Relaxed point defects in Sm2Ge2O7 (P41212)

Each is one defect in a periodic cell, named by the atoms that it adds and removes. Nearby atoms may have rearranged, and its site needn't be the most stable one. Unless it was free, the lattice is the bulk crystal's, which may come from another functional.

One O vacancy (Ge16O55Sm16), relaxed in r2SCAN:
87
Lattice="6.9326 6.9326 0 -6.9326 6.9326 0 0 13.8651 12.6308" pbc="T T T"
O -1.396 5.536 0
O -1.365 2.464 0.618
O -1.361 9.533 0.575
O -3.859 8.056 0.911
O 3.007 8.053 0.924
Ge -0.706 12.783 1.349
O 0.459 7.11 1.542
Sm -6.099 9.343 1.452
Ge -2.799 9.342 1.545
Sm 0.824 9.36 1.45
O 0.519 14.044 1.51
Ge -0.721 5.836 1.62
Ge 4.114 9.294 1.572
O -4.025 10.57 1.622
O 2.924 10.562 1.64
Sm 2.553 5.883 1.715
Sm 2.585 12.811 1.677
O 0.387 11.549 2.129
O 0.387 4.588 2.247
O -2.135 12.876 2.39
O -2.17 5.929 2.573
O 4.764 8.977 3.198
O -2.092 9.056 3.152
O 0.958 9.068 3.746
O 0.98 15.997 3.744
O 2.328 13.44 4.065
O -4.604 13.457 4.065
Sm -5.893 11.237 4.622
Sm 1.02 11.258 4.587
Ge 1.06 7.613 4.695
O -3.638 10.932 4.693
O -0.184 13.351 4.75
Ge 1.075 14.544 4.693
O -0.187 6.402 4.756
Ge -2.382 9.729 4.778
O 3.268 10.905 4.753
Sm -2.406 13.025 4.782
Ge -2.414 16.632 4.811
Sm 4.496 13.006 4.856
O -1.132 10.832 5.413
O -1.136 17.733 5.397
O 4.442 15.2 5.718
O -2.479 15.169 5.755
O 1.35 8.282 6.315
O 1.357 15.222 6.315
O 1.304 11.386 6.876
O 1.335 18.307 6.913
O -3.033 12.733 7.218
O 3.868 12.729 7.234
Sm -0.84 11.459 7.849
Ge 2.767 11.451 7.82
Sm -0.86 18.361 7.775
O -0.514 13.681 7.881
Ge 0.678 14.94 7.938
O -2.96 17.133 7.878
O 4 17.16 7.938
Ge 2.796 18.416 7.853
O -0.531 20.611 7.875
Ge 0.68 21.858 7.936
Sm -2.607 14.885 8.044
Sm 4.305 14.904 8.009
O -0.425 16.193 8.566
O 6.524 16.194 8.566
O -4.797 14.823 8.885
O 2.132 14.845 8.887
O -4.888 18.629 9.433
O 2.123 18.706 9.479
O -1.003 18.628 10.058
O 5.944 18.662 10.241
O -2.344 21.185 10.383
O -2.316 14.252 10.502
Sm -1.049 23.35 10.916
Sm -1.054 16.45 10.954
O -3.304 16.789 10.991
O 3.637 16.772 11.009
Ge -1.096 20.076 11.011
O 0.179 14.384 11.121
Ge -4.571 17.979 11.059
Ge 2.409 17.998 11.086
O 0.177 21.257 11.089
Sm 2.41 14.699 11.179
Sm 2.428 21.622 11.181
Ge 5.85 20.092 11.282
O 1.123 16.939 11.72
O 1.12 23.805 11.706
O -4.469 19.432 12.012
O 2.6 19.437 12.056
